Relaxed structures from a DFT study of Ir divacancy in Ir (Fm-3m)

They can include metastable forms and reference structures, such as a clean host or a free molecule. Learned potentials proposed many of the starting structures, and made any amorphous part.

A periodic cell (Ir106), relaxed in r2SCAN:
106
Lattice="-11.5349 0 0 0 0 -11.5349 0 -11.5349 0" pbc="T T T"
Ir -7.691 -11.533 -11.533
Ir -3.844 -11.528 -11.528
Ir -0.002 -11.511 -11.511
Ir -9.641 -9.615 -11.509
Ir -5.767 -9.613 -11.534
Ir -1.898 -9.614 -11.509
Ir -7.685 -7.694 -11.527
Ir -3.841 -7.691 -11.51
Ir -0.011 -7.718 -11.496
Ir -1.922 -5.772 -11.532
Ir -3.845 -3.854 -11.531
Ir -0.002 -3.848 -11.534
Ir -9.641 -11.51 -9.615
Ir -1.898 -11.509 -9.614
Ir -7.714 -9.613 -9.613
Ir -3.827 -9.594 -9.594
Ir -9.636 -7.715 -9.614
Ir -5.743 -7.69 -9.589
Ir -1.923 -7.726 -9.578
Ir -7.694 -5.777 -9.611
Ir -3.833 -5.809 -9.585
Ir -0.004 -5.794 -9.613
Ir -5.766 -3.851 -9.613
Ir -9.614 -3.845 -9.615
Ir -1.923 -3.849 -9.613
Ir -7.698 -1.918 -9.616
Ir -3.837 -1.917 -9.614
Ir 0.001 -1.898 -9.615
Ir -5.767 0.001 -9.613
Ir -7.686 -11.527 -7.694
Ir -3.841 -11.51 -7.691
Ir -0.011 -11.496 -7.719
Ir -9.636 -9.614 -7.715
Ir -5.744 -9.589 -7.69
Ir -1.922 -9.579 -7.726
Ir -7.666 -7.692 -7.692
Ir -0.018 -7.71 -7.71
Ir -9.613 -5.771 -7.692
Ir -5.739 -5.795 -7.69
Ir -1.947 -5.796 -7.691
Ir -7.682 -3.852 -7.689
Ir -3.846 -3.871 -7.69
Ir -0.007 -3.852 -7.69
Ir -9.614 -1.919 -7.692
Ir -5.766 -1.925 -7.69
Ir -1.922 -1.921 -7.691
Ir -1.923 -11.532 -5.772
Ir -7.694 -9.611 -5.777
Ir -3.834 -9.586 -5.809
Ir -0.004 -9.613 -5.794
Ir -9.613 -7.692 -5.771
Ir -5.739 -7.69 -5.795
Ir -1.947 -7.69 -5.796
Ir -7.689 -5.772 -5.772
Ir -3.843 -5.793 -5.793
Ir -0.002 -5.777 -5.776
Ir -9.61 -3.844 -5.765
Ir -5.767 -3.849 -5.77
Ir -1.925 -3.849 -5.768
Ir -7.693 -1.922 -5.769
Ir -3.843 -1.922 -5.771
Ir 0 -1.915 -5.774
Ir -9.613 0 -5.769
Ir -5.767 -0.001 -5.769
Ir -3.846 -11.531 -3.854
Ir -5.766 -9.613 -3.851
Ir -7.682 -7.689 -3.852
Ir -3.846 -7.69 -3.872
Ir -0.008 -7.69 -3.853
Ir -3.847 -3.854 -3.854
Ir -9.614 -9.615 -3.845
Ir -1.923 -9.613 -3.849
Ir -9.61 -5.765 -3.844
Ir -5.767 -5.77 -3.849
Ir -1.925 -5.768 -3.849
Ir -7.688 -3.849 -3.849
Ir -0.001 -3.848 -3.848
Ir -9.61 -1.925 -3.846
Ir -5.77 -1.923 -3.845
Ir -1.923 -1.924 -3.845
Ir -7.687 -0.001 -3.848
Ir -0.002 0.001 -3.848
Ir -7.698 -9.616 -1.918
Ir -3.837 -9.614 -1.917
Ir 0.001 -9.615 -1.898
Ir -9.614 -7.692 -1.919
Ir -5.766 -7.69 -1.925
Ir -1.922 -7.692 -1.921
Ir -7.693 -5.769 -1.922
Ir -3.843 -5.771 -1.922
Ir 0.001 -5.774 -1.915
Ir -9.61 -3.846 -1.925
Ir -5.769 -3.845 -1.923
Ir -1.923 -3.845 -1.924
Ir -11.533 -1.916 -1.916
Ir -7.692 -1.921 -1.921
Ir -3.844 -1.922 -1.922
Ir -9.613 0.001 -1.921
Ir -5.77 -0.005 -1.926
Ir -1.92 -0.002 -1.921
Ir -9.613 -5.769 0
Ir -5.767 -5.769 0
Ir -7.687 -3.848 -0.001
Ir -9.613 -1.921 0
Ir -5.77 -1.926 -0.005
Ir -1.92 -1.921 -0.002

A periodic cell (Ir106), relaxed in r2SCAN:
106
Lattice="-11.5349 0 0 0 0 -11.5349 0 -11.5349 0" pbc="T T T"
Ir -3.847 -11.508 -11.508
Ir -5.74 -9.615 -11.509
Ir -1.947 -9.611 -11.509
Ir -3.842 -7.715 -11.509
Ir -0.002 -7.666 -11.509
Ir -9.639 -5.766 -11.509
Ir -1.898 -5.771 -11.509
Ir -11.532 -3.872 -11.509
Ir -5.756 -11.524 -9.613
Ir -1.947 -11.511 -9.613
Ir -7.674 -9.606 -9.613
Ir -0.028 -9.585 -9.613
Ir -9.637 -7.666 -9.613
Ir -5.743 -7.716 -9.613
Ir -1.922 -7.691 -9.613
Ir -7.705 -5.776 -9.613
Ir -3.817 -5.796 -9.613
Ir -9.624 -3.857 -9.613
Ir -1.897 -3.87 -9.613
Ir -5.768 -3.845 -9.613
Ir -7.69 -1.923 -9.613
Ir -3.837 -1.908 -9.614
Ir -0.007 -1.939 -9.613
Ir -9.612 -0.001 -9.613
Ir -3.847 -11.509 -7.718
Ir -9.614 -9.61 -7.691
Ir -5.74 -9.615 -7.718
Ir -1.947 -9.611 -7.718
Ir -7.69 -7.691 -7.692
Ir -3.842 -7.715 -7.717
Ir -0.002 -7.666 -7.718
Ir -9.639 -5.766 -7.718
Ir -5.765 -5.771 -7.692
Ir -1.898 -5.771 -7.718
Ir -11.532 -3.872 -7.718
Ir -7.693 -3.847 -7.689
Ir -3.842 -3.847 -7.692
Ir -9.614 -1.927 -7.688
Ir -5.765 -1.92 -7.689
Ir -1.922 -1.923 -7.692
Ir -7.686 0.001 -7.689
Ir -0.002 0.001 -7.691
Ir -7.684 -9.611 -5.778
Ir -3.844 -9.612 -5.797
Ir -0.008 -9.605 -5.783
Ir -9.613 -7.688 -5.77
Ir -5.766 -7.694 -5.77
Ir -1.922 -7.691 -5.776
Ir -7.695 -5.77 -5.778
Ir -3.837 -5.776 -5.783
Ir -0.001 -5.769 -5.797
Ir -9.613 -3.846 -5.771
Ir -5.769 -3.844 -5.765
Ir -1.919 -3.847 -5.77
Ir -7.689 -1.923 -5.771
Ir -3.843 -1.917 -5.778
Ir -0.002 -1.929 -5.778
Ir -9.61 -0.002 -5.765
Ir -5.766 0 -5.771
Ir -1.925 0.001 -5.77
Ir -9.611 -9.612 -3.846
Ir -5.768 -9.613 -3.846
Ir -1.925 -9.614 -3.846
Ir -11.534 -7.687 -3.846
Ir -7.69 -7.691 -3.846
Ir -3.846 -7.694 -3.846
Ir -9.612 -5.768 -3.846
Ir -5.768 -5.769 -3.846
Ir -1.919 -5.767 -3.846
Ir -7.689 -3.844 -3.846
Ir -3.844 -3.845 -3.846
Ir 0.001 -3.845 -3.846
Ir -9.611 -1.922 -3.846
Ir -5.769 -1.924 -3.846
Ir -1.922 -1.923 -3.846
Ir -7.691 -0.002 -3.846
Ir -3.845 -0.001 -3.846
Ir -0.001 -0.002 -3.846
Ir -7.684 -9.611 -1.914
Ir -3.843 -9.612 -1.895
Ir -0.007 -9.605 -1.908
Ir -9.613 -7.688 -1.921
Ir -5.766 -7.694 -1.921
Ir -1.922 -7.691 -1.916
Ir -7.695 -5.77 -1.914
Ir -3.837 -5.776 -1.908
Ir -0.001 -5.77 -1.895
Ir -9.613 -3.846 -1.921
Ir -5.769 -3.844 -1.927
Ir -1.919 -3.847 -1.921
Ir -7.689 -1.923 -1.92
Ir -3.843 -1.917 -1.914
Ir -0.002 -1.929 -1.914
Ir -9.61 -0.003 -1.927
Ir -5.766 0 -1.921
Ir -1.925 0.001 -1.921
Ir -9.614 -9.611 0
Ir -7.69 -7.691 0.001
Ir -5.766 -5.771 0
Ir -7.693 -3.847 -0.003
Ir -3.842 -3.847 0
Ir -9.614 -1.927 -0.003
Ir -5.766 -1.92 -0.003
Ir -1.922 -1.923 0.001
Ir -7.686 0.001 -0.003
Ir -0.002 0.001 0

A periodic cell (Ir106), relaxed in r2SCAN:
106
Lattice="-11.5349 0 0 0 0 -11.5349 0 -11.5349 0" pbc="T T T"
Ir -11.532 -11.511 -11.507
Ir -3.841 -11.531 -11.533
Ir -9.636 -9.615 -11.507
Ir -1.909 -9.599 -11.519
Ir -3.82 -7.688 -11.507
Ir -0.013 -7.703 -11.519
Ir -9.616 -5.771 -11.533
Ir -1.924 -5.792 -11.507
Ir -9.637 -11.51 -9.613
Ir -5.758 -11.526 -9.613
Ir -1.895 -11.478 -9.613
Ir -7.713 -9.611 -9.613
Ir -3.787 -9.586 -9.613
Ir -9.669 -7.717 -9.613
Ir -5.744 -7.692 -9.613
Ir -7.699 -5.776 -9.613
Ir -3.819 -5.793 -9.613
Ir -0.026 -5.825 -9.613
Ir -9.62 -3.854 -9.613
Ir -1.92 -3.869 -9.613
Ir -5.769 -3.843 -9.613
Ir -7.688 -1.924 -9.613
Ir -3.836 -1.914 -9.613
Ir -0.002 -1.899 -9.613
Ir -11.532 -11.511 -7.719
Ir -3.841 -11.531 -7.694
Ir -9.636 -9.615 -7.719
Ir -5.765 -9.613 -7.691
Ir -1.909 -9.599 -7.708
Ir -7.691 -7.689 -7.691
Ir -3.82 -7.688 -7.719
Ir -0.013 -7.703 -7.707
Ir -9.616 -5.771 -7.694
Ir -5.762 -5.767 -7.691
Ir -1.924 -5.792 -7.719
Ir -7.688 -3.844 -7.685
Ir -3.845 -3.85 -7.691
Ir 0.001 -3.847 -7.691
Ir -9.611 -1.918 -7.691
Ir -5.768 -1.924 -7.685
Ir -1.922 -1.921 -7.691
Ir -7.694 -0.001 -7.691
Ir -9.613 -11.534 -5.77
Ir -1.919 -11.526 -5.779
Ir -11.533 -9.614 -5.795
Ir -7.698 -9.614 -5.777
Ir -3.836 -9.609 -5.779
Ir -9.62 -7.693 -5.779
Ir -5.758 -7.689 -5.778
Ir -1.923 -7.689 -5.795
Ir -7.69 -5.768 -5.768
Ir -3.843 -5.769 -5.77
Ir -0.003 -5.776 -5.779
Ir -1.923 -3.854 -5.778
Ir -9.613 -3.846 -5.768
Ir -5.765 -3.847 -5.771
Ir -11.533 -1.914 -5.778
Ir -7.692 -1.92 -5.771
Ir -3.844 -1.922 -5.768
Ir -5.766 0.001 -5.768
Ir -9.609 -9.614 -3.846
Ir -5.766 -9.614 -3.846
Ir -1.922 -9.613 -3.846
Ir -7.69 -7.689 -3.846
Ir -3.847 -7.689 -3.846
Ir 0 -7.69 -3.846
Ir -9.608 -5.764 -3.846
Ir -5.771 -5.766 -3.846
Ir -1.923 -5.765 -3.846
Ir -11.533 -3.846 -3.846
Ir -7.689 -3.845 -3.846
Ir -3.846 -3.841 -3.846
Ir -9.61 -1.926 -3.846
Ir -5.767 -1.923 -3.846
Ir -1.923 -1.922 -3.846
Ir -11.533 -0.003 -3.846
Ir -7.686 -0.002 -3.846
Ir -3.848 -0.004 -3.846
Ir -9.613 -11.534 -1.922
Ir -1.919 -11.527 -1.912
Ir -11.533 -9.614 -1.897
Ir -7.698 -9.614 -1.914
Ir -3.836 -9.609 -1.912
Ir -9.62 -7.693 -1.912
Ir -5.758 -7.689 -1.914
Ir -1.923 -7.689 -1.897
Ir -7.69 -5.768 -1.924
Ir -3.843 -5.769 -1.921
Ir -0.003 -5.776 -1.912
Ir -1.923 -3.854 -1.914
Ir -9.613 -3.846 -1.924
Ir -5.765 -3.847 -1.921
Ir -11.533 -1.914 -1.914
Ir -7.692 -1.92 -1.921
Ir -3.844 -1.922 -1.924
Ir -5.766 0.001 -1.924
Ir -5.765 -9.613 0
Ir -7.691 -7.69 0
Ir -5.762 -5.767 0
Ir -7.688 -3.844 -0.006
Ir -3.845 -3.85 0
Ir 0.001 -3.847 0
Ir -9.611 -1.918 0
Ir -5.768 -1.924 -0.006
Ir -1.922 -1.921 0
Ir -7.694 -0.001 0
